Relaxed structures from a DFT study of CO adsorbed on W(110), with half a layer of O in threefold hollows (2×1)

They can include metastable forms and reference structures, such as a clean host or a free molecule. Learned potentials proposed many of the starting structures, and made any amorphous part.

A slab (CO9W64), relaxed in r2SCAN+rVV10 with the first 32 atoms held:
74
Lattice="10.9511 0 0 -3.6504 10.3248 0 0 0 25" pbc="T T F"
W 0.913 1.291 5
W 3.65 1.291 5
W 6.388 1.291 5
W 9.126 1.291 5
W 0 3.872 5
W 2.738 3.872 5
W 5.476 3.872 5
W 8.213 3.872 5
W -0.913 6.453 5
W 1.825 6.453 5
W 4.563 6.453 5
W 7.301 6.453 5
W -1.825 9.034 5
W 0.913 9.034 5
W 3.65 9.034 5
W 6.388 9.034 5
W 0 0 7.235
W 2.738 0 7.235
W 5.476 0 7.235
W 8.213 0 7.235
W -0.913 2.581 7.235
W 1.825 2.581 7.235
W 4.563 2.581 7.235
W 7.301 2.581 7.235
W -1.825 5.162 7.235
W 0.913 5.162 7.235
W 3.65 5.162 7.235
W 6.388 5.162 7.235
W -2.738 7.744 7.235
W 0 7.744 7.235
W 2.738 7.744 7.235
W 5.476 7.744 7.235
W 0.902 1.298 9.491
W 3.641 1.296 9.469
W 6.365 1.31 9.515
W 9.107 1.298 9.453
W -0.011 3.882 9.489
W 2.735 3.876 9.472
W 5.482 3.89 9.489
W 8.2 3.884 9.455
W -0.921 6.463 9.497
W 1.806 6.465 9.457
W 4.553 6.467 9.499
W 7.285 6.475 9.454
W -1.835 9.042 9.497
W 0.896 9.044 9.464
W 3.638 9.043 9.5
W 6.371 9.047 9.458
W 5.384 0.079 11.687
W 10.847 0.082 11.653
W 1.779 2.537 11.677
W 7.321 2.557 11.712
W 9.93 2.661 11.656
W 0.925 5.137 11.71
W 6.404 5.128 11.697
W 9.036 5.248 11.656
W 3.558 5.258 11.65
W 0.021 7.718 11.716
W 5.49 7.717 11.716
W 2.642 7.829 11.668
W 8.119 7.822 11.659
W -0.894 10.294 11.719
W 4.577 10.296 11.712
W 4.436 2.654 11.804
O 1.336 0.878 12.852
O 6.823 0.9 12.864
O 0.413 3.491 12.85
O 6.064 3.522 12.907
O -0.492 6.069 12.85
O 5.01 6.071 12.851
O -1.41 8.637 12.851
O 4.065 8.648 12.857
C 3.507 3.004 13.554
O 3.072 3.186 14.612

A slab (CO9W64), relaxed in r2SCAN+rVV10 with the first 32 atoms held:
74
Lattice="10.9511 0 0 -3.6504 10.3248 0 0 0 25" pbc="T T F"
W 0.913 1.291 5
W 3.65 1.291 5
W 6.388 1.291 5
W 9.126 1.291 5
W 0 3.872 5
W 2.738 3.872 5
W 5.476 3.872 5
W 8.213 3.872 5
W -0.913 6.453 5
W 1.825 6.453 5
W 4.563 6.453 5
W 7.301 6.453 5
W -1.825 9.034 5
W 0.913 9.034 5
W 3.65 9.034 5
W 6.388 9.034 5
W 0 0 7.235
W 2.738 0 7.235
W 5.476 0 7.235
W 8.213 0 7.235
W -0.913 2.581 7.235
W 1.825 2.581 7.235
W 4.563 2.581 7.235
W 7.301 2.581 7.235
W -1.825 5.162 7.235
W 0.913 5.162 7.235
W 3.65 5.162 7.235
W 6.388 5.162 7.235
W -2.738 7.744 7.235
W 0 7.744 7.235
W 2.738 7.744 7.235
W 5.476 7.744 7.235
W 0.903 1.298 9.496
W 3.634 1.3 9.464
W 6.375 1.3 9.501
W 9.108 1.303 9.459
W -0.01 3.879 9.491
W 2.728 3.877 9.469
W 5.452 3.892 9.515
W 8.194 3.879 9.454
W -0.923 6.463 9.49
W 1.822 6.457 9.472
W 4.57 6.472 9.488
W 7.287 6.465 9.455
W -1.834 9.044 9.497
W 0.894 9.046 9.457
W 3.641 9.048 9.5
W 6.372 9.056 9.454
W 5.38 0.085 11.668
W 10.857 0.079 11.659
W 1.843 2.55 11.718
W 7.314 2.552 11.712
W 4.471 2.66 11.687
W 9.934 2.663 11.652
W 0.866 5.119 11.678
W 6.408 5.138 11.712
W 9.017 5.242 11.656
W 0.013 7.718 11.711
W 5.49 7.708 11.696
W 2.645 7.837 11.651
W 8.123 7.829 11.656
W -0.892 10.299 11.717
W 4.578 10.297 11.716
W 3.522 5.231 11.803
O 1.327 0.893 12.851
O 6.802 0.903 12.857
O 0.423 3.458 12.852
O 5.911 3.481 12.864
O -0.499 6.072 12.851
O 5.149 6.105 12.905
O -1.405 8.65 12.851
O 4.096 8.651 12.851
C 2.607 5.524 13.572
O 2.173 5.677 14.633

A slab (CO9W64), relaxed in r2SCAN+rVV10 with the first 32 atoms held:
74
Lattice="10.9511 0 0 -3.6504 10.3248 0 0 0 25" pbc="T T F"
W 0.913 1.291 5
W 3.65 1.291 5
W 6.388 1.291 5
W 9.126 1.291 5
W 0 3.872 5
W 2.738 3.872 5
W 5.476 3.872 5
W 8.213 3.872 5
W -0.913 6.453 5
W 1.825 6.453 5
W 4.563 6.453 5
W 7.301 6.453 5
W -1.825 9.034 5
W 0.913 9.034 5
W 3.65 9.034 5
W 6.388 9.034 5
W 0 0 7.235
W 2.738 0 7.235
W 5.476 0 7.235
W 8.213 0 7.235
W -0.913 2.581 7.235
W 1.825 2.581 7.235
W 4.563 2.581 7.235
W 7.301 2.581 7.235
W -1.825 5.162 7.235
W 0.913 5.162 7.235
W 3.65 5.162 7.235
W 6.388 5.162 7.235
W -2.738 7.744 7.235
W 0 7.744 7.235
W 2.738 7.744 7.235
W 5.476 7.744 7.235
W 0.903 1.305 9.499
W 3.635 1.312 9.454
W 6.379 1.301 9.497
W 9.107 1.302 9.457
W -0.013 3.881 9.501
W 2.72 3.884 9.458
W 5.466 3.879 9.497
W 8.197 3.881 9.464
W -0.936 6.473 9.515
W 1.806 6.46 9.453
W 4.553 6.461 9.491
W 7.292 6.458 9.469
W 0.899 9.047 9.455
W 3.64 9.044 9.49
W 6.385 9.038 9.472
W -1.818 9.053 9.489
W 5.385 0.086 11.656
W 10.858 0.095 11.65
W 1.84 2.554 11.716
W 7.322 2.555 11.717
W 4.469 2.66 11.659
W 9.943 2.667 11.668
W 0.926 5.134 11.711
W 6.407 5.132 11.719
W 3.546 5.245 11.652
W 9.034 5.242 11.687
W 0.021 7.719 11.712
W 5.429 7.7 11.678
W 2.629 7.824 11.656
W -0.898 10.29 11.697
W 4.575 10.299 11.71
W 8.087 7.816 11.803
O 1.359 0.908 12.851
O 6.809 0.907 12.851
O 0.414 3.485 12.857
O 5.891 3.475 12.851
O 4.986 6.04 12.851
O -0.478 6.063 12.864
O -1.238 8.685 12.906
O 4.064 8.654 12.851
C 7.163 8.153 13.558
O 6.73 8.328 14.618

A slab (CO9W64), relaxed in r2SCAN+rVV10 with the first 32 atoms held:
74
Lattice="10.9511 0 0 -3.6504 10.3248 0 0 0 25" pbc="T T F"
W 0.913 1.291 5
W 3.65 1.291 5
W 6.388 1.291 5
W 9.126 1.291 5
W 0 3.872 5
W 2.738 3.872 5
W 5.476 3.872 5
W 8.213 3.872 5
W -0.913 6.453 5
W 1.825 6.453 5
W 4.563 6.453 5
W 7.301 6.453 5
W -1.825 9.034 5
W 0.913 9.034 5
W 3.65 9.034 5
W 6.388 9.034 5
W 0 0 7.235
W 2.738 0 7.235
W 5.476 0 7.235
W 8.213 0 7.235
W -0.913 2.581 7.235
W 1.825 2.581 7.235
W 4.563 2.581 7.235
W 7.301 2.581 7.235
W -1.825 5.162 7.235
W 0.913 5.162 7.235
W 3.65 5.162 7.235
W 6.388 5.162 7.235
W -2.738 7.744 7.235
W 0 7.744 7.235
W 2.738 7.744 7.235
W 5.476 7.744 7.235
W 9.111 1.3 9.445
W 8.185 3.872 9.442
W 0.908 1.288 9.496
W 3.634 1.299 9.465
W 6.376 1.304 9.496
W -0.026 3.857 9.46
W 2.718 3.875 9.479
W 5.45 3.889 9.51
W -0.912 6.45 9.505
W 1.815 6.46 9.473
W 4.545 6.474 9.53
W 7.287 6.462 9.457
W -1.821 9.032 9.506
W 0.899 9.04 9.467
W 6.379 9.045 9.455
W 3.663 9.07 9.465
W 9.93 2.651 11.627
W 2.656 7.871 11.646
W 5.399 0.104 11.659
W 10.872 0.07 11.654
W 1.852 2.538 11.722
W 7.317 2.563 11.708
W 4.474 2.681 11.687
W 0.875 5.076 11.713
W 6.392 5.138 11.711
W 9.021 5.224 11.65
W 5.508 7.725 11.712
W 8.145 7.827 11.663
W -0.875 10.28 11.732
W 4.585 10.297 11.697
W 3.555 5.249 11.805
W 0.045 7.722 11.778
O 1.34 0.881 12.849
O 6.814 0.916 12.846
O 0.399 3.415 12.849
O 5.918 3.484 12.873
O -0.593 6.026 12.852
O 5.082 6.102 12.903
O -1.399 8.656 12.887
O 4.168 8.693 12.868
C 2.146 6.171 12.986
O 1.693 7.307 13.495

A slab (CO9W64), relaxed in rev-vdW-DF2 with the first 32 atoms held:
74
Lattice="10.9873 0 0 -3.6624 10.3589 0 0 0 25.0825" pbc="T T F"
W 0.916 1.295 5.017
W 3.662 1.295 5.017
W 6.409 1.295 5.017
W 9.156 1.295 5.017
W 0 3.885 5.017
W 2.747 3.885 5.017
W 5.494 3.885 5.017
W 8.24 3.885 5.017
W -0.916 6.474 5.017
W 1.831 6.474 5.017
W 4.578 6.474 5.017
W 7.325 6.474 5.017
W -1.831 9.064 5.017
W 0.916 9.064 5.017
W 3.662 9.064 5.017
W 6.409 9.064 5.017
W 0 0 7.259
W 2.747 0 7.259
W 5.494 0 7.259
W 8.24 0 7.259
W -0.916 2.59 7.259
W 1.831 2.59 7.259
W 4.578 2.59 7.259
W 7.325 2.59 7.259
W -1.831 5.179 7.259
W 0.916 5.179 7.259
W 3.662 5.179 7.259
W 6.409 5.179 7.259
W -2.747 7.77 7.259
W 0 7.77 7.259
W 2.747 7.77 7.259
W 5.494 7.77 7.259
W 0.904 1.302 9.52
W 3.651 1.301 9.496
W 6.384 1.316 9.545
W 9.135 1.304 9.483
W -0.01 3.894 9.521
W 2.744 3.89 9.501
W 5.5 3.904 9.514
W 8.225 3.898 9.484
W -0.925 6.484 9.527
W 1.812 6.487 9.487
W 4.567 6.489 9.528
W 7.309 6.499 9.482
W -1.841 9.072 9.526
W 0.898 9.075 9.493
W 3.647 9.073 9.531
W 6.39 9.078 9.487
W 5.396 0.086 11.724
W 10.877 0.089 11.688
W 1.782 2.551 11.715
W 7.336 2.568 11.744
W 9.956 2.678 11.695
W 6.417 5.147 11.727
W 0.925 5.157 11.745
W 3.566 5.278 11.688
W 9.06 5.272 11.691
W 0.014 7.747 11.748
W 5.502 7.745 11.746
W 2.645 7.86 11.706
W 8.139 7.855 11.696
W 4.586 10.334 11.744
W 4.444 2.654 11.838
W -0.907 10.331 11.751
O 1.337 0.883 12.897
O 6.851 0.906 12.91
O 0.415 3.504 12.897
O 6.075 3.544 12.947
O -0.491 6.092 12.895
O 5.022 6.093 12.894
O -1.414 8.669 12.895
O 4.081 8.678 12.901
C 3.556 2.847 13.648
O 3.144 2.952 14.731

A slab (CO9W64), relaxed in vdW-DF2 with the first 32 atoms held:
74
Lattice="11.2424 0 0 -3.7475 10.5994 0 0 0 25.665" pbc="T T F"
W 0.937 1.325 5.133
W 3.747 1.325 5.133
W 6.558 1.325 5.133
W 9.369 1.325 5.133
W 0 3.975 5.133
W 2.811 3.975 5.133
W 5.622 3.975 5.133
W 8.431 3.975 5.133
W -0.937 6.625 5.133
W 1.873 6.625 5.133
W 4.684 6.625 5.133
W 7.495 6.625 5.133
W -1.874 9.274 5.133
W 0.937 9.274 5.133
W 3.747 9.274 5.133
W 6.558 9.274 5.133
W 0 0 7.428
W 2.811 0 7.428
W 5.622 0 7.428
W 8.431 0 7.428
W -0.937 2.65 7.428
W 1.873 2.65 7.428
W 4.684 2.65 7.428
W 7.495 2.65 7.428
W -1.874 5.299 7.428
W 0.937 5.299 7.428
W 3.747 5.299 7.428
W 6.558 5.299 7.428
W -2.811 7.95 7.428
W 0 7.95 7.428
W 2.811 7.95 7.428
W 5.622 7.95 7.428
W 0.927 1.332 9.746
W 3.735 1.335 9.721
W 9.346 1.334 9.706
W -0.008 3.983 9.747
W 2.811 3.979 9.725
W 5.631 3.997 9.738
W 8.416 3.99 9.705
W 1.855 6.635 9.709
W 7.48 6.653 9.7
W -1.88 9.283 9.749
W 0.919 9.284 9.714
W 6.537 9.29 9.708
W 6.534 1.349 9.77
W -0.944 6.634 9.751
W 4.677 6.639 9.753
W 3.731 9.284 9.758
W 5.506 0.085 11.998
W 11.115 0.088 11.963
W 1.843 2.604 12.002
W 7.516 2.618 12.02
W 10.174 2.74 11.967
W 0.966 5.263 12.025
W 6.585 5.259 11.999
W 3.638 5.39 11.967
W 9.262 5.394 11.961
W 0.032 7.914 12.027
W 5.646 7.916 12.025
W 2.694 8.035 11.981
W 8.313 8.037 11.968
W -0.925 10.551 12.02
W 4.708 10.564 12.023
W 4.51 2.679 12.126
O 1.364 0.89 13.178
O 7.016 0.913 13.191
O 0.431 3.566 13.181
O 6.223 3.643 13.22
O -0.501 6.218 13.175
O 5.132 6.222 13.169
O -1.446 8.853 13.175
O 4.176 8.864 13.181
C 3.891 2.473 14.107
O 3.588 2.388 15.22

A slab (CO9W64), relaxed in RPBE with the first 32 atoms held:
74
Lattice="11.0749 0 0 -3.6916 10.4415 0 0 0 25.2825" pbc="T T F"
W 0.923 1.306 5.056
W 3.691 1.306 5.056
W 6.46 1.306 5.056
W 9.229 1.306 5.056
W 0 3.916 5.056
W 2.769 3.916 5.056
W 5.538 3.916 5.056
W 8.306 3.916 5.056
W -0.923 6.526 5.056
W 1.846 6.526 5.056
W 4.615 6.526 5.056
W 7.383 6.526 5.056
W -1.846 9.136 5.056
W 0.923 9.136 5.056
W 3.691 9.136 5.056
W 6.46 9.136 5.056
W 0 0 7.317
W 2.769 0 7.317
W 5.538 0 7.317
W 8.306 0 7.317
W -0.923 2.61 7.317
W 1.846 2.61 7.317
W 4.615 2.61 7.317
W 7.384 2.61 7.317
W -1.846 5.22 7.317
W 0.923 5.22 7.317
W 3.691 5.22 7.317
W 6.46 5.22 7.317
W -2.769 7.831 7.317
W 0 7.831 7.317
W 2.769 7.831 7.317
W 5.538 7.831 7.317
W 0.912 1.312 9.598
W 3.678 1.313 9.576
W 6.436 1.327 9.622
W 9.207 1.314 9.56
W -0.009 3.924 9.599
W 2.767 3.919 9.581
W 5.546 3.937 9.589
W 8.29 3.93 9.561
W -0.932 6.536 9.603
W 1.827 6.537 9.565
W 4.605 6.54 9.605
W 7.368 6.552 9.557
W -1.855 9.145 9.602
W 0.905 9.146 9.571
W 3.675 9.146 9.609
W 6.44 9.15 9.563
W 5.44 0.087 11.816
W 10.963 0.088 11.776
W 1.801 2.57 11.823
W 7.391 2.585 11.838
W 10.037 2.7 11.781
W 0.933 5.192 11.84
W 6.469 5.183 11.818
W 3.597 5.313 11.782
W 9.136 5.314 11.779
W 0.015 7.804 11.843
W 5.546 7.803 11.84
W 2.667 7.919 11.795
W 8.204 7.918 11.784
W -0.923 10.404 11.841
W 4.622 10.411 11.838
W 4.467 2.653 11.935
O 1.344 0.876 13.003
O 6.917 0.903 13.017
O 0.425 3.52 13.006
O -0.491 6.131 13.001
O 5.063 6.135 12.996
O -1.42 8.726 13.001
O 4.117 8.736 13.006
O 6.138 3.584 13.051
C 3.732 2.567 13.837
O 3.39 2.54 14.951

A slab (O8W64), relaxed in RPBE with the first 32 atoms held:
72
Lattice="11.0749 0 0 -3.6916 10.4415 0 0 0 25.2825" pbc="T T F"
W 0.923 1.306 5.056
W 3.691 1.306 5.056
W 6.46 1.306 5.056
W 9.229 1.306 5.056
W 0 3.916 5.056
W 2.769 3.916 5.056
W 5.538 3.916 5.056
W 8.306 3.916 5.056
W -0.923 6.526 5.056
W 1.846 6.526 5.056
W 4.615 6.526 5.056
W 7.383 6.526 5.056
W -1.846 9.136 5.056
W 0.923 9.136 5.056
W 3.691 9.136 5.056
W 6.46 9.136 5.056
W 0 0 7.317
W 2.769 0 7.317
W 5.538 0 7.317
W 8.306 0 7.317
W -0.923 2.61 7.317
W 1.846 2.61 7.317
W 4.615 2.61 7.317
W 7.384 2.61 7.317
W -1.846 5.22 7.317
W 0.923 5.22 7.317
W 3.691 5.22 7.317
W 6.46 5.22 7.317
W -2.769 7.831 7.317
W 0 7.831 7.317
W 2.769 7.831 7.317
W 5.538 7.831 7.317
W 0.912 1.316 9.605
W 3.671 1.319 9.567
W 6.449 1.316 9.605
W 9.209 1.319 9.567
W -0.011 3.927 9.605
W 2.748 3.93 9.567
W 5.526 3.927 9.605
W 8.286 3.93 9.567
W -0.934 6.537 9.605
W 1.825 6.54 9.567
W 4.603 6.537 9.605
W 7.363 6.54 9.567
W -1.857 9.147 9.605
W 3.68 9.147 9.605
W 0.903 9.15 9.567
W 6.44 9.15 9.567
W 5.434 0.094 11.79
W 10.971 0.093 11.79
W 1.854 2.589 11.842
W 7.392 2.589 11.842
W 4.511 2.704 11.79
W 10.048 2.704 11.789
W 0.931 5.2 11.842
W 6.469 5.2 11.842
W 3.588 5.314 11.789
W 9.125 5.314 11.79
W 0.009 7.81 11.842
W 5.546 7.81 11.842
W 2.665 7.925 11.79
W 8.202 7.925 11.789
W -0.914 10.42 11.842
W 4.623 10.42 11.842
O 1.355 0.916 13.005
O 6.893 0.916 13.005
O 0.433 3.526 13.005
O 5.97 3.526 13.005
O -0.49 6.137 13.005
O 5.047 6.137 13.005
O -1.413 8.747 13.005
O 4.124 8.747 13.005
